Relaxed structures: Fm-3m BaTe(100) on Pm-3m RbCaF3(100)

4 cells of BaTe(100) on 5 of RbCaF3(100), with [01-1] along [012]; the film is strained by −0.1% and −0.1% in the plane and +0.3% along its normal. The learned potential PET-MAD placed the film on the substrate, for up to three pairs of terminations. DFT then relaxed up to 6 Å on each side of the interface, with the rest of the substrate held and the rest of the film rigid, and the same atoms of each slab alone.

The interface (24 Ba, 25 Ca, 75 F, 25 Rb and 24 Te atoms), relaxed in r2SCAN+rVV10:
173
Lattice="4.4376 8.8753 0 -8.8753 4.4376 0 0 0 53.76" pbc="T T F"
F -2.22 2.223 6.73
F -6.658 6.66 6.73
F -2.221 6.66 6.73
F 2.217 6.66 6.73
F -2.22 11.098 6.73
Rb -4.439 4.436 6.949
Rb -0.002 4.436 6.949
Rb -4.439 8.874 6.949
Rb -0.002 8.874 6.949
Rb 4.436 8.874 6.949
Ca -2.224 2.217 8.933
Ca -6.662 6.655 8.933
Ca -2.224 6.655 8.933
Ca 2.214 6.655 8.933
Ca -2.224 11.092 8.933
F -0.004 2.214 8.966
F -6.662 4.437 8.97
F -2.224 4.437 8.97
F 2.213 4.437 8.97
F -4.442 6.652 8.966
F -0.004 6.652 8.966
F -2.224 8.875 8.97
F 2.213 8.875 8.97
F -4.442 11.09 8.966
F -0.004 11.09 8.966
F -2.218 2.222 11.165
Rb -4.444 4.434 11.196
Rb -0.006 4.434 11.196
F -6.656 6.659 11.165
F -2.218 6.659 11.165
F 2.22 6.659 11.165
Rb -4.444 8.871 11.196
Rb -0.006 8.871 11.196
Rb 4.432 8.871 11.196
F -2.218 11.097 11.165
F -4.438 2.219 13.381
Ca -2.219 2.219 13.381
F 0 2.219 13.381
F -6.657 4.438 13.381
F -2.219 4.438 13.381
F 2.219 4.438 13.381
Ca -6.657 6.657 13.381
F -4.438 6.656 13.381
Ca -2.219 6.657 13.381
F 0 6.657 13.381
Ca 2.219 6.657 13.381
F -2.219 8.875 13.381
F 2.219 8.875 13.381
F -4.438 11.094 13.381
Ca -2.219 11.094 13.381
Rb 0 0 15.599
F -2.219 2.219 15.599
Rb -4.438 4.438 15.599
Rb 0 4.438 15.599
F -6.657 6.657 15.599
F -2.219 6.657 15.599
F 2.219 6.657 15.599
Rb -4.438 8.875 15.599
Rb 0 8.875 15.599
F -2.219 11.094 15.599
F -4.438 2.219 17.818
Ca -2.219 2.219 17.818
F 0 2.219 17.818
F -6.657 4.438 17.818
F -2.219 4.438 17.818
F 2.219 4.438 17.818
Ca -6.657 6.657 17.818
F -4.438 6.656 17.818
Ca -2.219 6.657 17.818
F 0 6.657 17.818
Ca 2.219 6.657 17.818
F -2.219 8.875 17.818
F 2.219 8.875 17.818
F -4.438 11.094 17.818
Ca -2.219 11.094 17.818
Rb 0 0 20.037
F -2.219 2.219 20.037
Rb -4.438 4.438 20.037
Rb 0 4.438 20.037
F -6.657 6.657 20.037
F -2.219 6.657 20.037
F 2.219 6.657 20.037
Rb -4.438 8.875 20.037
Rb 0 8.875 20.037
F -2.219 11.094 20.037
F -4.438 2.219 22.256
Ca -2.219 2.219 22.256
F 0 2.219 22.256
F -6.657 4.438 22.256
F -2.219 4.438 22.256
F 2.219 4.438 22.256
Ca -6.657 6.657 22.256
F -4.438 6.656 22.256
Ca -2.219 6.657 22.256
F 0 6.657 22.256
Ca 2.219 6.657 22.256
F -2.219 8.875 22.256
F 2.219 8.875 22.256
F -4.438 11.094 22.256
Ca -2.219 11.094 22.256
Rb -0.002 4.436 24.317
F -2.099 2.521 24.462
Rb -4.399 4.259 24.459
Rb -8.679 4.468 24.477
F 2.08 6.356 24.461
F -1.917 6.528 24.459
F -6.954 6.786 24.464
Rb -0.186 8.834 24.457
Rb -4.471 9.076 24.472
F -2.192 11.096 24.521
F -4.436 6.665 25.735
F 2.214 8.884 25.733
Ca -2.065 2.024 26.581
Ca -2.417 6.51 26.576
Ca -6.451 6.81 26.583
Ca 2.078 6.865 26.577
F -4.513 11.182 26.709
F -6.583 4.528 26.791
F -2.277 8.791 26.773
F 0.094 11.043 26.833
Ca -2.216 11.096 26.772
F 0.181 1.924 26.871
F -2.51 4.266 26.86
F -0.174 6.945 26.876
F -6.356 9.061 26.893
Te -4.446 6.65 29.345
Te 2.213 8.859 29.344
Ba -3.456 3.424 29.407
Ba -7.887 5.443 29.422
Ba -1.008 7.851 29.426
Te -0.029 4.42 29.548
Ba -5.492 9.855 29.454
Te -2.255 11.078 29.817
Te -3.354 3.316 32.956
Ba -0.023 4.421 32.968
Te -7.785 5.529 32.961
Ba -4.452 6.64 32.972
Te -1.12 7.758 32.961
Ba 2.204 8.864 32.971
Te -5.563 9.964 32.97
Ba -2.236 11.08 33.12
Ba -3.346 3.314 36.499
Te -0.018 4.423 36.499
Ba -7.784 5.532 36.499
Te -4.455 6.642 36.499
Ba -1.127 7.751 36.499
Te 2.201 8.861 36.499
Ba -5.565 9.97 36.499
Te -2.237 11.079 36.499
Te -3.346 3.314 40.02
Ba -0.018 4.423 40.02
Te -7.784 5.532 40.02
Ba -4.455 6.642 40.02
Te -1.127 7.751 40.02
Ba 2.201 8.861 40.02
Te -5.565 9.97 40.02
Ba -2.237 11.079 40.02
Ba -3.342 3.314 43.542
Te -0.015 4.426 43.521
Ba -7.779 5.533 43.542
Te -4.453 6.645 43.521
Ba -1.123 7.752 43.542
Te 2.203 8.864 43.521
Ba -5.561 9.971 43.542
Te -2.234 11.083 43.521
Ba -0.015 4.419 46.942
Ba -4.453 6.638 46.942
Ba 2.203 8.857 46.942
Ba -2.234 11.076 46.942
Te -3.345 3.313 47.022
Te -7.782 5.532 47.022
Te -1.126 7.75 47.022
Te -5.564 9.969 47.022

The strained slab of Fm-3m BaTe(100) alone (24 Ba and 24 Te atoms), relaxed in r2SCAN+rVV10:
48
Lattice="4.4376 8.8753 0 -8.8753 4.4376 0 0 0 30.72" pbc="T T F"
Te -0.011 4.422 6.598
Te -4.449 6.64 6.598
Te 2.208 8.859 6.598
Te -2.23 11.078 6.598
Ba -3.338 3.309 6.678
Ba -7.776 5.528 6.678
Ba -1.12 7.747 6.678
Ba -5.557 9.965 6.678
Te -3.341 3.315 10.098
Ba -0.012 4.421 10.077
Te -7.778 5.534 10.098
Ba -4.449 6.64 10.077
Te -1.122 7.753 10.098
Ba 2.207 8.858 10.077
Te -5.559 9.972 10.098
Ba -2.231 11.077 10.077
Ba -3.341 3.313 13.599
Te -0.012 4.422 13.599
Ba -7.778 5.532 13.599
Te -4.45 6.641 13.599
Ba -1.122 7.751 13.599
Te 2.207 8.86 13.599
Ba -5.559 9.97 13.599
Te -2.231 11.079 13.599
Te -3.341 3.313 17.12
Ba -0.012 4.422 17.12
Te -7.778 5.532 17.12
Ba -4.45 6.641 17.12
Te -1.122 7.751 17.12
Ba 2.207 8.86 17.12
Te -5.559 9.97 17.12
Ba -2.231 11.079 17.12
Ba -3.336 3.314 20.642
Te -0.01 4.426 20.621
Ba -7.774 5.532 20.642
Te -4.448 6.645 20.621
Ba -1.117 7.751 20.642
Te 2.209 8.863 20.621
Ba -5.555 9.97 20.642
Te -2.229 11.082 20.621
Ba -0.01 4.418 24.042
Ba -4.448 6.637 24.042
Ba 2.209 8.856 24.042
Ba -2.229 11.075 24.042
Te -3.339 3.312 24.122
Te -7.777 5.531 24.122
Te -1.121 7.75 24.122
Te -5.558 9.969 24.122

The interface (24 Ba, 25 Ca, 75 F, 25 Rb and 24 Te atoms), relaxed in r2SCAN+rVV10:
173
Lattice="4.4376 8.8753 0 -8.8753 4.4376 0 0 0 53.76" pbc="T T F"
Ca -2.222 2.218 6.73
F -0.003 2.216 6.725
F -6.664 4.437 6.72
F -2.227 4.437 6.72
F 2.211 4.437 6.72
Ca -6.66 6.655 6.73
F -4.441 6.654 6.725
Ca -2.222 6.655 6.73
F -0.003 6.654 6.725
Ca 2.216 6.655 6.73
F -2.227 8.875 6.72
F 2.211 8.875 6.72
F -4.441 11.091 6.725
Ca -2.222 11.093 6.73
F -0.003 11.091 6.725
F -2.218 2.219 8.888
Rb -4.441 4.438 8.867
Rb -0.003 4.438 8.867
F -6.655 6.656 8.888
F -2.218 6.656 8.888
F 2.22 6.656 8.888
Rb -4.441 8.875 8.867
Rb -0.003 8.875 8.867
Rb 4.434 8.875 8.867
F -2.218 11.094 8.888
F -4.438 2.219 11.11
Ca -2.219 2.219 11.11
F 0 2.219 11.11
F -6.657 4.438 11.11
F -2.219 4.438 11.11
F 2.219 4.438 11.11
Ca -6.657 6.657 11.11
F -4.438 6.656 11.11
Ca -2.219 6.657 11.11
F 0 6.657 11.11
Ca 2.219 6.657 11.11
F -2.219 8.875 11.11
F 2.219 8.875 11.11
F -4.438 11.094 11.11
Ca -2.219 11.094 11.11
Rb 0 0 13.329
F -2.219 2.219 13.329
Rb -4.438 4.438 13.329
Rb 0 4.438 13.329
F -6.657 6.657 13.329
F -2.219 6.657 13.329
F 2.219 6.657 13.329
Rb -4.438 8.875 13.329
Rb 0 8.875 13.329
F -2.219 11.094 13.329
F -4.438 2.219 15.548
Ca -2.219 2.219 15.548
F 0 2.219 15.548
F -6.657 4.438 15.548
F -2.219 4.438 15.548
F 2.219 4.438 15.548
Ca -6.657 6.657 15.548
F -4.438 6.656 15.548
Ca -2.219 6.657 15.548
F 0 6.657 15.548
Ca 2.219 6.657 15.548
F -2.219 8.875 15.548
F 2.219 8.875 15.548
F -4.438 11.094 15.548
Ca -2.219 11.094 15.548
Rb 0 0 17.767
F -2.219 2.219 17.767
Rb -4.438 4.438 17.767
Rb 0 4.438 17.767
F -6.657 6.657 17.767
F -2.219 6.657 17.767
F 2.219 6.657 17.767
Rb -4.438 8.875 17.767
Rb 0 8.875 17.767
F -2.219 11.094 17.767
F -4.438 2.219 19.985
Ca -2.219 2.219 19.985
F 0 2.219 19.985
F -6.657 4.438 19.985
F -2.219 4.438 19.985
F 2.219 4.438 19.985
Ca -6.657 6.657 19.985
F -4.438 6.656 19.985
Ca -2.219 6.657 19.985
F 0 6.657 19.985
Ca 2.219 6.657 19.985
F -2.219 8.875 19.985
F 2.219 8.875 19.985
F -4.438 11.094 19.985
Ca -2.219 11.094 19.985
F -2.159 2.225 22.093
Rb -0.026 8.847 22.149
Rb -4.416 13.297 22.144
Rb -4.464 4.471 22.153
Rb 0.024 4.456 22.152
F -6.625 6.6 22.238
F 2.173 6.62 22.237
F -2.162 6.696 22.239
Rb -4.441 8.881 22.18
F -2.267 11.14 22.238
Ca -2.22 2.217 24.212
F 0.006 2.25 24.213
F -2.248 4.441 24.197
F 2.233 8.87 24.178
F -0.003 11.082 24.157
F -4.478 6.687 24.363
F -2.228 8.831 24.387
F -6.614 8.922 24.354
F -4.387 11.072 24.383
Ca -2.266 6.627 24.501
Ca -6.682 6.712 24.5
Ca 2.274 6.686 24.5
Ca -2.184 11.047 24.5
F -6.651 4.442 24.663
F 0.004 6.642 24.664
F -2.237 2.2 26.326
Rb -4.443 8.871 26.296
Rb -0.01 0.404 26.38
Rb -4.417 4.039 26.38
Rb -0.411 4.41 26.388
Rb 0.396 8.879 26.373
F -2.722 6.172 26.731
F -7.128 7.182 26.727
F 2.727 7.157 26.728
F -1.705 10.608 26.728
Te -2.196 2.244 29.512
Ba 1.228 3.255 29.5
Te -6.642 4.458 29.454
Ba -3.219 5.666 29.493
Te 0.014 6.674 29.456
Ba 3.245 7.685 29.494
Ba -1.188 10.103 29.494
Te -4.417 8.899 29.703
Ba -2.198 2.241 32.996
Te 1.133 3.345 33.002
Ba -6.638 4.458 32.995
Te -3.305 5.572 33.001
Ba 0.018 6.678 32.996
Te 3.341 7.784 33.001
Te -1.093 10.012 33
Ba -4.417 8.897 33.094
Te -2.199 2.241 36.524
Ba 1.129 3.35 36.524
Te -6.637 4.46 36.524
Ba -3.308 5.569 36.524
Te 0.02 6.679 36.524
Ba 3.348 7.788 36.524
Te -4.418 8.897 36.524
Ba -1.089 10.007 36.524
Ba -2.199 2.241 40.044
Te 1.129 3.35 40.044
Ba -6.637 4.46 40.044
Te -3.308 5.569 40.044
Ba 0.02 6.679 40.044
Te 3.348 7.788 40.044
Ba -4.418 8.897 40.044
Te -1.089 10.007 40.044
Te -2.197 2.244 43.546
Te -6.634 4.463 43.546
Te 0.022 6.682 43.546
Te -4.416 8.901 43.546
Ba 1.133 3.351 43.567
Ba -3.304 5.57 43.567
Ba 3.352 7.789 43.567
Ba -1.085 10.008 43.567
Ba -2.197 2.237 46.966
Te 1.131 3.35 47.047
Ba -6.634 4.456 46.966
Te -3.307 5.568 47.047
Ba 0.022 6.675 46.966
Te 3.349 7.787 47.047
Ba -4.416 8.893 46.966
Te -1.088 10.006 47.047
